Relaxed structures from a DFT study of these cases:
- a regular Sn-Al bond with added H near the interface of amorphous Al2O3 on SnO(001)
- a regular Sn-Al bond near the interface of amorphous Al2O3 on SnO(001)

They can include metastable forms and reference structures, such as a clean host or a free molecule. Learned potentials proposed many of the starting structures, and made any amorphous part.

A periodic cell (Al50HO123Sn48, charge +1), relaxed in r2SCAN+rVV10:
222
Lattice="10.7281 0 0 0 10.7281 0 0 0 28.4067" pbc="T T T"
Sn 7.01 1.916 1.602
Sn 4.474 4.54 1.585
Sn 9.941 4.757 1.571
Sn 7.18 7.374 1.565
Sn 9.735 10.131 1.603
Sn 1.675 1.968 1.659
Sn 1.866 7.391 1.815
Sn 4.308 9.9 1.846
O 8.463 3.393 2.541
O 5.926 5.88 2.655
O 0.41 8.812 2.744
O 3.095 3.243 2.827
O 3.248 5.923 2.795
O 8.607 6.079 2.766
O 5.78 8.55 2.832
O 8.466 8.767 2.792
O 5.617 0.51 2.871
O 2.92 0.575 2.889
O 0.26 0.744 2.889
O 8.28 0.727 2.887
O 5.774 3.204 2.893
O 0.408 3.435 2.874
O 0.581 6.124 2.913
O 3.083 8.586 3.17
Sn 7.214 4.64 3.787
Sn 9.683 2.102 3.923
Sn 9.835 7.438 3.927
Sn 4.359 1.918 3.997
Sn 1.836 4.639 3.98
Sn 4.565 7.176 4.004
Sn 7.085 9.995 3.971
Sn 1.608 10.067 4.05
H 7.713 4.046 6.173
Sn 10.067 4.822 6.448
Sn 6.882 1.691 6.454
Sn 1.666 1.879 6.515
Sn 4.485 4.474 6.519
Sn 1.908 7.273 6.542
Sn 7.24 7.278 6.525
Sn 4.389 9.802 6.546
Sn 9.784 10.026 6.516
O 8.146 3.605 6.946
O 2.984 0.467 7.608
O 3.001 3.159 7.649
O 5.965 5.796 7.637
O 0.465 8.664 7.567
O 5.649 0.388 7.718
O 8.332 0.772 7.732
O 0.238 3.324 7.72
O 3.282 5.83 7.692
O 8.693 6.046 7.701
O 5.837 8.475 7.696
O 8.511 8.744 7.713
O 0.328 0.598 7.796
O 5.706 3.068 7.764
O 0.645 6.004 7.758
O 3.159 8.512 7.827
Sn 7.215 4.514 8.721
Sn 4.323 1.792 8.841
Sn 9.919 7.371 8.839
Sn 1.745 9.906 8.849
Sn 9.812 1.879 8.893
Sn 1.84 4.562 8.856
Sn 4.573 7.137 8.862
Sn 7.088 9.92 8.87
Sn 1.707 1.776 11.329
Sn 4.641 4.42 11.345
Sn 9.93 4.486 11.302
Sn 1.962 7.191 11.326
Sn 7.179 7.173 11.345
Sn 7.043 1.795 11.423
Sn 4.386 9.798 11.426
Sn 9.728 9.976 11.354
O 3.186 3.063 12.335
O 0.43 8.57 12.343
O 8.517 3.187 12.389
O 3.336 5.776 12.402
O 8.677 5.881 12.43
O 2.948 0.412 12.485
O 0.273 0.541 12.504
O 0.485 3.193 12.528
O 6.015 5.759 12.486
O 0.654 5.89 12.463
O 5.827 8.456 12.506
O 5.639 0.407 12.579
O 8.314 0.483 12.573
O 8.511 8.543 12.554
O 5.831 3.102 12.708
O 3.124 8.456 12.685
Sn 9.947 7.211 13.389
Sn 1.956 4.443 13.563
Sn 4.351 1.776 13.723
Sn 9.783 1.897 13.706
Sn 7.271 4.477 13.705
Sn 4.548 7.088 13.74
Sn 7.064 9.841 13.718
Sn 1.682 9.871 13.711
O 10.507 4.6 15.61
Al 10.436 6.559 15.907
O 1.544 6.283 16.054
O 3.121 8.823 16.382
Al 1.388 4.562 16.554
O 0.137 8.228 16.659
O 8.956 6.091 16.902
O 2.619 3.517 17.029
Al 1.922 7.744 16.954
Al 9.537 4.413 17.085
O 8.903 0.073 17.284
O 0.573 1.663 17.27
O 8.641 2.996 17.546
O 5.826 4.067 17.641
Al 9.886 9.32 17.628
Al 3.884 9.819 17.562
Al 2.2 2.032 17.797
O 3.403 0.734 17.864
Al 9.709 1.552 17.857
O 8.325 8.566 17.948
O 0.287 4.737 18.045
O 5.663 9.431 17.958
Al 7.346 10.241 18.164
Al 6.972 3 18.354
Al 8.364 6.875 18.373
O 4.364 6.719 18.466
O 1.731 7.126 18.642
O 6.714 1.258 18.675
O 6.76 6.662 18.895
Al 5.747 5.164 18.999
Al 5.537 7.929 18.959
O 3.048 9.344 19.07
O 10.715 9.46 19.2
Al 0.499 5.941 19.367
O 9.594 1.278 19.577
O 9.457 6.211 19.58
O 2.2 1.965 19.658
Al 3.238 6.183 19.678
Al 3.015 0.301 19.804
O 7.094 4.103 19.783
Al 1.585 8.601 19.921
O 7.685 10.145 19.952
O 1.895 5.035 20.175
Al 6.431 0.807 20.449
O 4.577 5.175 20.415
Al 9.537 10.106 20.438
O 4.565 0.608 20.633
O 5.68 8.422 20.689
Al 2.095 3.329 20.794
O 0.542 7.304 20.769
O 2.991 7.385 21.016
Al 9.98 2.064 21.054
O 1.894 10.026 21.073
O 8.938 8.499 21.298
O 6.246 2.324 21.406
Al 9.409 6.712 21.357
Al 7.223 9.03 21.523
O 0.574 3.083 21.591
Al 7.245 3.916 21.556
O 10.052 0.438 21.813
O 3.562 3.193 21.786
O 8.846 3.181 21.82
Al 4.624 1.818 21.95
O 7.857 5.833 21.885
Al 4.454 7.947 21.896
Al 1.478 6.458 22.071
O 6.854 10.706 22.092
Al 4.338 4.867 22.21
O 10.574 5.617 22.346
O 4.979 6.518 22.724
Al 2.091 9.514 22.733
Al 10.103 3.934 22.922
O 2.622 5.312 22.885
O 6.013 4.347 23
O 3.851 9.239 22.95
Al 6.722 6.366 23.136
O 6.901 8.262 23.089
O 1.484 7.879 23.22
Al 10.493 0.608 23.52
O 4.388 1.101 23.542
Al 7.386 0.633 23.604
O 1.353 10.647 23.834
O 10.482 2.323 23.928
O 7.289 2.289 24.121
O 8.949 10.704 24.12
O 9.109 4.429 24.342
Al 4.668 10.002 24.335
O 3.993 3.696 24.635
Al 2.648 4.844 24.615
Al 5.861 3.374 24.664
O 7.136 6.647 24.845
O 6.413 10.419 24.816
Al 1.442 7.47 24.926
Al 6.932 8.46 24.894
Al 3.728 1.857 25.077
O 1.066 4.32 25.193
O 5.133 8.429 25.254
Al 8.384 3.009 25.419
O 2.884 6.457 25.395
O 10.671 6.745 25.472
Al 0.481 2.563 25.574
O 3.59 10.625 25.609
O 2.092 1.857 25.692
Al 10.086 5.049 25.697
Al 1.674 0.028 25.792
O 1.405 8.939 25.804
O 5.285 2.054 25.879
O 6.974 4.043 25.9
Al 9.092 10.623 25.907
O 10.688 0.615 25.988
O 8.472 8.882 26.03
Al 7.059 5.727 26.346
Al 4.318 7.215 26.281
Al 6.312 0.76 26.415
O 8.016 1.202 26.426
O 9.847 3.346 26.454
Al 9.592 7.574 26.677
O 8.764 5.998 26.868
O 5.542 6.242 27.006
Al 3.882 9.998 27.343
O 3.41 8.248 27.411
Al 1.596 8.708 27.581
O 5.512 10.524 27.584
O 2.141 10.421 27.691
O 10.68 8.167 27.91

A periodic cell (Al50HO123Sn48, charge +1), relaxed in r2SCAN+rVV10:
222
Lattice="10.7281 0 0 0 10.7281 0 0 0 28.4067" pbc="T T T"
Sn 7.158 1.936 1.625
Sn 4.604 4.553 1.602
Sn 10.023 4.732 1.596
Sn 7.164 7.376 1.61
Sn 9.727 10.107 1.63
Sn 1.816 1.973 1.671
Sn 1.833 7.404 1.807
Sn 4.326 9.928 1.838
O 8.644 3.378 2.653
O 3.266 5.954 2.712
O 8.636 6.07 2.707
O 5.711 0.539 2.776
O 0.348 0.728 2.807
O 5.946 5.912 2.767
O 0.35 8.784 2.792
O 5.956 3.223 2.907
O 3.272 3.275 2.861
O 0.583 3.406 2.899
O 0.604 6.093 2.933
O 5.717 8.579 2.884
O 8.399 8.756 2.853
O 3.01 0.595 2.953
O 8.37 0.724 2.958
O 3.029 8.595 3.162
Sn 9.831 2.066 3.95
Sn 7.324 4.645 3.879
Sn 9.815 7.405 3.95
Sn 4.514 1.927 4.006
Sn 1.938 4.66 3.959
Sn 4.527 7.197 3.98
Sn 7.084 10.033 4.001
Sn 1.625 10.072 4.058
Sn 4.438 4.768 6.229
Sn 1.861 1.892 6.506
Sn 10.04 4.631 6.502
Sn 1.752 7.319 6.498
Sn 7.185 7.256 6.472
Sn 4.387 9.823 6.523
Sn 9.726 10.006 6.502
Sn 7.198 1.864 6.575
O 3.212 5.913 7.467
O 5.691 0.435 7.624
O 0.366 0.61 7.591
O 8.717 3.32 7.625
O 5.929 5.732 7.593
O 8.635 6.006 7.564
O 0.347 8.655 7.603
O 3.011 0.482 7.704
O 3.524 3.201 7.672
O 0.711 3.276 7.712
O 5.735 8.47 7.651
O 8.412 8.653 7.69
O 8.405 0.609 7.782
O 0.58 5.97 7.758
O 3.045 8.547 7.788
H 5.338 3.402 7.872
O 6.178 2.997 8.155
Sn 9.911 1.939 8.819
Sn 2.018 4.574 8.799
Sn 7.43 4.685 8.848
Sn 4.498 7.148 8.795
Sn 9.859 7.306 8.809
Sn 1.658 9.914 8.829
Sn 7.072 9.897 8.844
Sn 4.377 1.584 8.958
Sn 1.838 1.765 11.343
Sn 10.023 4.46 11.292
Sn 1.943 7.181 11.333
Sn 9.724 9.953 11.339
Sn 7.17 1.791 11.438
Sn 4.721 4.407 11.37
Sn 7.137 7.19 11.366
Sn 4.382 9.778 11.474
O 8.692 5.868 12.344
O 0.341 0.531 12.399
O 3.334 3.054 12.418
O 8.672 3.179 12.428
O 3.345 5.772 12.366
O 0.369 8.552 12.351
O 5.714 0.408 12.523
O 0.631 3.173 12.505
O 6.027 5.765 12.549
O 0.657 5.868 12.476
O 3.021 0.398 12.581
O 8.39 0.471 12.628
O 5.75 8.462 12.576
O 8.438 8.515 12.595
O 5.989 3.087 12.726
O 3.054 8.434 12.723
Sn 9.912 7.184 13.379
Sn 2.028 4.441 13.573
Sn 9.91 1.867 13.696
Sn 7.368 4.485 13.707
Sn 7.073 9.846 13.745
Sn 1.665 9.859 13.723
Sn 4.487 1.763 13.757
Sn 4.512 7.068 13.775
O 10.495 4.589 15.605
Al 10.414 6.549 15.896
O 1.521 6.281 16.052
O 3.09 8.827 16.375
Al 1.371 4.559 16.549
O 0.11 8.223 16.65
O 8.938 6.082 16.897
Al 1.894 7.743 16.948
O 2.6 3.513 17.029
Al 9.521 4.404 17.078
O 8.878 0.069 17.279
O 0.551 1.659 17.275
O 8.618 2.99 17.539
O 5.803 4.065 17.634
Al 9.861 9.315 17.62
Al 3.859 9.817 17.557
Al 2.177 2.03 17.797
O 3.38 0.732 17.864
Al 9.686 1.547 17.853
O 8.299 8.561 17.94
O 0.268 4.731 18.042
O 5.638 9.428 17.953
Al 7.32 10.238 18.157
Al 6.949 2.997 18.346
Al 8.341 6.869 18.364
O 4.339 6.718 18.46
O 1.706 7.125 18.637
O 6.689 1.255 18.669
O 6.737 6.658 18.889
Al 5.723 5.16 18.993
Al 5.514 7.926 18.953
O 3.023 9.341 19.065
O 10.689 9.457 19.193
Al 0.474 5.938 19.361
O 9.566 1.275 19.573
O 9.433 6.208 19.575
O 2.177 1.963 19.658
Al 3.214 6.182 19.673
Al 2.991 0.298 19.8
O 7.07 4.099 19.776
Al 1.558 8.599 19.915
O 7.659 10.141 19.945
O 1.87 5.035 20.174
Al 6.406 0.805 20.443
O 4.553 5.173 20.41
Al 9.511 10.104 20.431
O 4.541 0.605 20.629
O 5.656 8.419 20.684
Al 2.07 3.328 20.791
O 0.516 7.303 20.764
Al 9.955 2.062 21.049
O 2.966 7.383 21.012
O 1.868 10.024 21.068
O 8.913 8.497 21.294
O 6.221 2.322 21.401
Al 9.384 6.71 21.351
Al 7.22 3.913 21.55
Al 7.198 9.028 21.517
O 0.548 3.082 21.587
O 10.027 0.436 21.807
O 3.537 3.192 21.783
O 8.82 3.179 21.815
Al 4.599 1.816 21.944
O 7.832 5.832 21.879
Al 4.429 7.944 21.891
Al 1.454 6.456 22.065
O 6.83 10.704 22.087
Al 4.314 4.866 22.205
O 10.549 5.615 22.341
O 4.954 6.517 22.72
Al 2.065 9.511 22.728
Al 10.077 3.933 22.917
O 2.597 5.311 22.881
O 3.826 9.237 22.945
O 5.988 4.346 22.995
Al 6.697 6.364 23.131
O 6.875 8.261 23.085
O 1.458 7.877 23.216
Al 10.468 0.606 23.514
O 4.362 1.1 23.537
Al 7.36 0.632 23.598
O 1.327 10.644 23.829
O 10.456 2.321 23.924
O 7.264 2.288 24.116
O 8.924 10.702 24.114
O 9.085 4.428 24.338
Al 4.642 10.002 24.328
O 3.967 3.696 24.631
Al 2.623 4.845 24.611
Al 5.836 3.374 24.659
O 7.112 6.646 24.841
O 6.387 10.419 24.812
Al 1.415 7.469 24.921
Al 6.905 8.459 24.889
Al 3.702 1.858 25.071
O 1.042 4.32 25.19
O 5.107 8.43 25.252
Al 8.359 3.008 25.415
O 2.858 6.457 25.393
O 10.643 6.744 25.468
Al 0.455 2.562 25.568
O 3.564 10.624 25.604
O 2.066 1.856 25.686
Al 10.062 5.047 25.694
Al 1.647 0.027 25.785
O 1.383 8.937 25.801
O 5.26 2.054 25.872
O 6.949 4.042 25.895
Al 9.066 10.621 25.901
O 10.662 0.613 25.986
O 8.444 8.881 26.025
Al 7.034 5.726 26.342
Al 4.291 7.216 26.278
Al 6.286 0.761 26.409
O 7.99 1.2 26.42
O 9.822 3.344 26.45
Al 9.564 7.572 26.671
O 8.737 5.997 26.87
O 5.515 6.241 26.999
Al 3.854 10 27.334
O 3.387 8.249 27.412
Al 1.569 8.708 27.579
O 5.48 10.539 27.589
O 2.115 10.421 27.688
O 10.651 8.169 27.901

A periodic cell (Al50HO123Sn48, charge +1), relaxed in r2SCAN+rVV10:
222
Lattice="10.7281 0 0 0 10.7281 0 0 0 28.4067" pbc="T T T"
Sn 6.971 1.995 1.565
Sn 4.48 4.621 1.619
Sn 9.954 4.721 1.579
Sn 7.186 7.419 1.585
Sn 9.758 10.054 1.601
Sn 1.686 1.944 1.688
Sn 1.892 7.356 1.833
Sn 4.303 9.956 1.847
O 8.469 3.385 2.6
O 5.939 5.992 2.699
O 8.627 6.076 2.704
O 5.616 0.621 2.82
O 8.279 0.732 2.753
O 3.079 3.271 2.811
O 0.428 8.73 2.782
O 2.912 0.59 2.925
O 0.239 0.673 2.909
O 5.774 3.312 2.902
O 3.269 5.947 2.881
O 0.601 6.026 2.886
O 5.794 8.665 2.861
O 8.476 8.765 2.865
O 0.382 3.341 2.951
O 3.104 8.606 3.158
Sn 9.664 2.044 3.832
Sn 7.225 4.7 3.841
Sn 9.848 7.377 3.942
Sn 7.083 10.064 3.936
Sn 4.372 1.979 4.009
Sn 1.841 4.622 4.022
Sn 4.579 7.248 4.047
Sn 1.634 10.025 4.091
Sn 7.537 1.931 6.035
Sn 1.612 1.889 6.527
Sn 9.948 4.659 6.476
Sn 1.9 7.253 6.528
Sn 7.217 7.345 6.5
Sn 9.794 9.901 6.476
Sn 4.483 4.566 6.552
Sn 4.387 9.991 6.555
O 8.333 0.603 7.442
O 8.409 3.306 7.446
H 5.963 2.524 7.645
O 3.024 3.176 7.61
O 5.974 5.942 7.639
O 8.656 5.989 7.606
O 0.464 8.582 7.581
O 5.831 8.658 7.63
O 0.243 0.539 7.71
O 2.868 0.51 7.657
O 0.601 5.914 7.671
O 3.271 5.884 7.705
O 8.519 8.659 7.727
O 5.521 0.628 7.777
O 0.345 3.239 7.754
O 3.149 8.577 7.767
O 5.624 3.344 8.052
Sn 9.671 1.908 8.769
Sn 1.821 4.555 8.84
Sn 7.299 4.687 8.799
Sn 4.565 7.271 8.833
Sn 9.896 7.3 8.809
Sn 1.663 9.89 8.839
Sn 7.04 10.085 8.757
Sn 4.122 1.766 8.955
Sn 1.649 1.775 11.337
Sn 9.907 4.455 11.293
Sn 1.947 7.189 11.331
Sn 7.164 7.264 11.343
Sn 9.683 9.94 11.328
Sn 6.982 1.875 11.401
Sn 4.604 4.497 11.355
Sn 4.349 9.87 11.436
O 3.137 3.1 12.313
O 0.425 8.513 12.342
O 8.471 3.205 12.405
O 0.632 5.835 12.434
O 8.669 5.896 12.363
O 2.892 0.445 12.516
O 0.209 0.493 12.492
O 8.251 0.502 12.478
O 3.313 5.82 12.462
O 6.001 5.877 12.486
O 5.805 8.574 12.504
O 5.586 0.521 12.571
O 0.432 3.149 12.559
O 8.495 8.556 12.626
O 5.784 3.213 12.725
O 3.112 8.498 12.665
Sn 9.931 7.181 13.383
Sn 1.92 4.435 13.567
Sn 4.305 1.853 13.728
Sn 9.719 1.868 13.688
Sn 7.246 4.552 13.693
Sn 4.54 7.162 13.748
Sn 1.637 9.867 13.706
Sn 7.031 9.927 13.71
O 10.505 4.58 15.62
Al 10.433 6.539 15.903
O 1.542 6.268 16.057
O 3.115 8.815 16.392
Al 1.391 4.545 16.555
O 0.133 8.211 16.66
O 8.96 6.077 16.911
O 2.626 3.51 17.044
Al 1.917 7.731 16.953
Al 9.542 4.4 17.098
O 8.909 0.061 17.29
O 0.581 1.654 17.277
O 8.645 2.982 17.555
O 5.831 4.056 17.649
Al 9.89 9.307 17.63
Al 3.888 9.806 17.568
Al 2.207 2.022 17.804
O 3.409 0.722 17.874
Al 9.716 1.54 17.86
O 8.329 8.555 17.955
O 5.669 9.42 17.964
O 0.294 4.723 18.054
Al 7.351 10.231 18.169
Al 6.978 2.989 18.36
Al 8.372 6.864 18.379
O 4.374 6.707 18.473
O 1.739 7.116 18.645
O 6.719 1.247 18.683
O 6.769 6.651 18.907
Al 5.754 5.154 19.005
Al 5.545 7.919 18.965
O 3.061 9.332 19.082
O 10.723 9.449 19.201
Al 0.507 5.931 19.37
O 9.602 1.266 19.581
O 9.466 6.202 19.586
O 2.209 1.955 19.667
Al 3.247 6.173 19.682
Al 3.026 0.291 19.809
O 7.102 4.092 19.789
Al 1.592 8.592 19.923
O 7.693 10.134 19.957
O 1.903 5.027 20.187
O 4.585 5.164 20.423
Al 9.546 10.097 20.439
Al 6.44 0.796 20.455
O 4.575 0.598 20.641
O 5.691 8.412 20.696
Al 2.106 3.32 20.8
O 0.552 7.296 20.775
O 3.002 7.372 21.024
Al 9.99 2.055 21.056
O 1.901 10.016 21.079
O 8.949 8.49 21.303
O 6.257 2.313 21.415
Al 9.422 6.704 21.362
Al 7.234 9.02 21.527
O 0.584 3.072 21.598
Al 7.256 3.905 21.561
O 10.062 0.429 21.816
O 3.572 3.183 21.796
O 8.857 3.17 21.826
O 7.871 5.823 21.892
Al 4.464 7.935 21.901
Al 4.635 1.808 21.956
Al 1.492 6.446 22.072
O 6.865 10.696 22.099
Al 4.35 4.858 22.216
O 10.587 5.606 22.352
O 4.992 6.508 22.731
Al 2.102 9.502 22.738
Al 10.116 3.924 22.925
O 2.635 5.303 22.895
O 6.025 4.336 23.008
O 3.863 9.228 22.957
Al 6.736 6.357 23.142
O 6.916 8.253 23.096
O 1.498 7.867 23.225
Al 10.508 0.598 23.52
O 4.402 1.09 23.55
Al 7.401 0.623 23.608
O 1.366 10.635 23.841
O 10.497 2.311 23.936
O 7.304 2.278 24.13
O 8.966 10.695 24.126
O 9.126 4.418 24.349
Al 4.683 9.991 24.339
O 4.008 3.686 24.645
Al 2.664 4.834 24.624
Al 5.876 3.365 24.67
O 6.43 10.409 24.822
O 7.156 6.637 24.852
Al 1.459 7.457 24.929
Al 6.949 8.45 24.9
Al 3.744 1.848 25.083
O 1.084 4.308 25.206
O 5.15 8.419 25.262
Al 8.401 3.001 25.423
O 2.902 6.448 25.405
O 10.687 6.732 25.473
Al 0.496 2.55 25.581
O 3.607 10.614 25.617
O 2.108 1.845 25.7
Al 10.107 5.035 25.702
Al 1.689 0.016 25.796
O 1.424 8.925 25.809
O 5.301 2.044 25.885
O 6.991 4.034 25.906
Al 9.109 10.613 25.912
O 10.705 0.603 26.002
O 8.494 8.871 26.039
Al 4.337 7.206 26.29
Al 6.329 0.75 26.418
O 8.033 1.189 26.437
Al 7.079 5.718 26.351
O 9.862 3.334 26.461
Al 9.613 7.56 26.682
O 8.782 5.987 26.881
O 5.565 6.237 27.015
Al 3.9 9.991 27.35
O 3.433 8.239 27.425
Al 1.62 8.693 27.583
O 5.531 10.519 27.594
O 2.155 10.408 27.696
O 10.712 8.131 27.917

A periodic cell (Al50HO123Sn48, net moment 1 μB), relaxed in r2SCAN+rVV10:
222
Lattice="10.7281 0 0 0 10.7281 0 0 0 28.4067" pbc="T T T"
Sn 7.065 1.91 1.639
Sn 1.79 2.06 1.649
Sn 9.997 4.76 1.597
Sn 7.146 7.32 1.639
Sn 9.674 10.084 1.596
Sn 4.582 4.62 1.662
Sn 1.845 7.47 1.841
Sn 4.281 9.974 1.869
O 8.586 3.328 2.564
O 0.288 0.776 2.702
O 8.644 6.019 2.775
O 3.274 6.054 2.766
O 5.694 8.574 2.809
O 8.385 8.7 2.829
O 0.328 8.836 2.781
O 5.636 0.536 2.876
O 2.942 0.693 2.936
O 8.311 0.665 2.927
O 5.897 3.213 2.921
O 3.222 3.364 2.866
O 0.532 3.455 2.896
O 5.958 5.902 2.86
O 0.605 6.152 2.916
O 3.007 8.71 3.179
Sn 9.788 2.062 3.846
Sn 7.311 4.596 3.922
Sn 4.43 1.983 4.045
Sn 1.905 4.719 4.009
Sn 9.815 7.42 3.965
Sn 7.05 9.98 4.007
Sn 1.57 10.152 4.05
Sn 4.53 7.258 4.056
H 9.3 2.478 6.197
Sn 6.937 1.693 6.506
Sn 10.12 4.813 6.494
Sn 9.693 9.975 6.549
Sn 1.78 2.007 6.556
Sn 4.648 4.557 6.563
Sn 7.191 7.169 6.556
Sn 1.853 7.389 6.559
Sn 4.307 9.906 6.566
O 8.877 2.917 6.978
O 0.276 0.703 7.608
O 3.285 5.969 7.592
O 5.732 8.517 7.594
O 5.6 0.454 7.719
O 2.952 0.61 7.727
O 3.296 3.276 7.694
O 8.663 5.774 7.736
O 8.42 8.506 7.745
O 0.357 8.742 7.664
O 8.273 0.482 7.786
O 6.03 3.141 7.797
O 0.591 3.432 7.772
O 5.96 5.844 7.809
O 0.63 6.104 7.77
O 3.053 8.652 7.861
Sn 9.757 1.969 8.786
Sn 4.429 1.864 8.907
Sn 1.97 4.67 8.868
Sn 4.506 7.244 8.857
Sn 9.874 7.307 8.884
Sn 7.019 9.834 8.879
Sn 1.63 10.049 8.868
Sn 7.228 4.569 8.989
Sn 1.826 1.821 11.283
Sn 4.72 4.448 11.308
Sn 10.04 4.438 11.257
Sn 7.18 7.124 11.3
Sn 1.958 7.224 11.291
Sn 9.746 9.93 11.286
Sn 7.163 1.727 11.362
Sn 4.391 9.829 11.376
O 8.662 3.1 12.348
O 3.372 5.839 12.336
O 0.341 0.544 12.351
O 3.326 3.134 12.373
O 8.723 5.786 12.371
O 5.78 8.447 12.424
O 0.381 8.574 12.362
O 5.709 0.394 12.518
O 3.018 0.485 12.518
O 0.623 3.191 12.524
O 6.045 5.758 12.544
O 0.695 5.898 12.455
O 8.387 0.398 12.58
O 5.977 3.078 12.595
O 8.453 8.436 12.554
O 3.085 8.514 12.664
Sn 9.934 7.163 13.359
Sn 2.047 4.482 13.541
Sn 9.894 1.839 13.646
Sn 7.372 4.422 13.645
Sn 4.477 1.792 13.685
Sn 4.555 7.119 13.695
Sn 7.071 9.785 13.673
Sn 1.688 9.913 13.664
O 10.508 4.567 15.607
Al 10.422 6.532 15.877
O 1.526 6.266 16.062
O 3.096 8.812 16.4
Al 1.386 4.54 16.534
O 0.116 8.207 16.654
O 8.952 6.064 16.899
Al 1.896 7.729 16.946
O 2.608 3.497 17.044
Al 9.539 4.387 17.077
O 8.889 0.055 17.292
O 0.567 1.63 17.296
O 8.635 2.977 17.556
Al 9.874 9.3 17.622
Al 3.872 9.799 17.57
O 5.812 4.047 17.651
Al 2.191 2.013 17.807
O 3.395 0.715 17.885
Al 9.698 1.531 17.863
O 8.314 8.545 17.95
O 0.284 4.71 18.046
O 5.653 9.413 17.965
Al 7.335 10.221 18.164
Al 6.965 2.983 18.356
Al 8.359 6.851 18.364
O 4.362 6.695 18.475
O 1.725 7.111 18.644
O 6.705 1.241 18.681
O 6.757 6.642 18.9
Al 5.737 5.147 19.004
Al 5.532 7.91 18.961
O 3.05 9.323 19.087
O 10.706 9.441 19.198
Al 0.492 5.919 19.357
O 9.581 1.255 19.586
O 9.451 6.194 19.578
O 2.193 1.947 19.671
Al 3.229 6.166 19.68
Al 3.009 0.282 19.809
O 7.085 4.084 19.788
Al 1.574 8.583 19.919
O 7.674 10.123 19.953
O 1.885 5.019 20.182
O 4.566 5.154 20.421
Al 9.529 10.089 20.436
Al 6.423 0.789 20.452
O 4.558 0.588 20.642
O 5.673 8.402 20.692
Al 2.088 3.313 20.799
O 0.534 7.286 20.771
O 2.984 7.363 21.023
Al 9.974 2.042 21.061
O 1.88 10.006 21.077
O 8.931 8.481 21.299
O 6.236 2.305 21.411
Al 9.405 6.694 21.353
Al 7.217 9.011 21.522
O 0.566 3.065 21.596
Al 7.237 3.895 21.559
O 10.046 0.416 21.818
O 3.554 3.174 21.794
O 8.838 3.161 21.822
O 7.852 5.814 21.885
Al 4.446 7.928 21.9
Al 4.615 1.799 21.957
Al 1.472 6.438 22.07
O 6.849 10.688 22.093
Al 4.33 4.849 22.214
O 10.566 5.596 22.346
O 4.973 6.5 22.726
Al 2.081 9.492 22.736
Al 10.096 3.914 22.924
O 2.615 5.293 22.89
O 6.005 4.329 23.003
O 3.842 9.222 22.953
Al 6.717 6.348 23.136
O 6.896 8.243 23.088
O 1.475 7.857 23.223
Al 10.487 0.583 23.529
O 4.377 1.081 23.548
Al 7.377 0.61 23.608
O 1.347 10.623 23.839
O 10.474 2.3 23.928
O 7.278 2.268 24.118
O 8.94 10.68 24.121
O 9.101 4.406 24.341
Al 4.654 9.98 24.346
O 3.983 3.675 24.64
Al 2.64 4.825 24.621
Al 5.851 3.353 24.667
O 7.135 6.627 24.843
O 6.403 10.398 24.816
Al 1.43 7.451 24.931
Al 6.921 8.439 24.894
Al 3.72 1.832 25.087
O 1.056 4.299 25.192
O 5.122 8.404 25.244
Al 8.376 2.983 25.419
O 2.871 6.438 25.4
O 10.656 6.723 25.462
Al 0.472 2.542 25.574
O 3.586 10.61 25.625
O 2.082 1.836 25.695
Al 10.073 5.027 25.699
Al 1.668 0.003 25.808
O 1.406 8.914 25.814
O 5.28 2.034 25.882
O 6.968 4.021 25.897
Al 9.083 10.598 25.911
O 10.678 0.591 25.983
O 8.457 8.859 26.025
Al 7.049 5.705 26.344
Al 4.305 7.204 26.284
Al 6.306 0.739 26.419
O 8.009 1.185 26.416
O 9.838 3.323 26.451
Al 9.577 7.549 26.672
O 8.755 5.972 26.861
O 5.526 6.215 26.982
O 3.41 8.236 27.419
Al 3.871 9.989 27.381
Al 1.588 8.683 27.604
O 5.515 10.493 27.579
O 2.119 10.406 27.691
O 10.663 8.146 27.893
